Relaxed structures from a DFT study of gaseous WO(NMe2)2; name: bis(dimethylamido)oxotungsten

They can include metastable forms and fragments. An ion may have rearranged or come apart. Learned potentials proposed many of the starting structures.

The neutral form of WO(NMe2)2 (4 C, 12 H, 2 N, 1 O and 1 W atoms, singlet), relaxed in ωB97X-D3(BJ):
20
pbc="F F F"
W 0.745 0.271 0.519
O 2.072 0.753 1.443
C 1.809 1.774 -1.807
N 0.737 0.931 -1.287
C -0.297 0.665 -2.272
H 2.569 1.951 -1.035
H 1.408 2.75 -2.134
H 2.295 1.289 -2.672
H 0.123 0.144 -3.151
H -0.766 1.605 -2.613
H -1.089 0.028 -1.85
C -0.322 -1.254 2.83
N -0.517 -0.851 1.441
C -1.739 -1.385 0.867
H -1.16 -0.9 3.456
H -0.268 -2.354 2.908
H 0.611 -0.832 3.227
H -1.857 -1.063 -0.179
H -1.73 -2.489 0.881
H -2.623 -1.034 1.429

The cation of WO(NMe2)2 (4 C, 12 H, 2 N, 1 O and 1 W atoms, charge +1, doublet), relaxed in ωB97X-D3(BJ):
20
pbc="F F F"
W 0.744 0.282 0.526
O 2.064 0.754 1.441
C 1.812 1.763 -1.789
N 0.727 0.917 -1.258
C -0.321 0.64 -2.243
H 2.575 1.944 -1.02
H 1.395 2.727 -2.118
H 2.279 1.259 -2.649
H 0.111 0.116 -3.11
H -0.773 1.586 -2.581
H -1.113 0.01 -1.814
C -0.309 -1.244 2.82
N -0.504 -0.829 1.418
C -1.733 -1.362 0.827
H -1.156 -0.89 3.426
H -0.261 -2.342 2.871
H 0.622 -0.824 3.223
H -1.848 -1.032 -0.216
H -1.708 -2.463 0.843
H -2.605 -1.012 1.401

The anion of WO(NMe2)2 (4 C, 12 H, 2 N, 1 O and 1 W atoms, charge -1, doublet), relaxed in ωB97X-D3(BJ):
20
pbc="F F F"
W -0.176 0.995 0.625
O -0.278 2.471 1.515
C 1.717 0.59 -1.763
N 0.413 1.006 -1.303
C -0.32 1.699 -2.336
H 2.246 0.045 -0.966
H 2.358 1.451 -2.059
H 1.644 -0.079 -2.651
H -0.481 1.058 -3.233
H 0.211 2.614 -2.686
H -1.307 2.006 -1.958
C 0.016 -1.158 2.777
N -0.449 -0.813 1.458
C -1.326 -1.818 0.904
H -0.822 -1.273 3.502
H 0.58 -2.118 2.781
H 0.687 -0.373 3.159
H -1.641 -1.533 -0.113
H -0.821 -2.81 0.841
H -2.25 -1.959 1.507
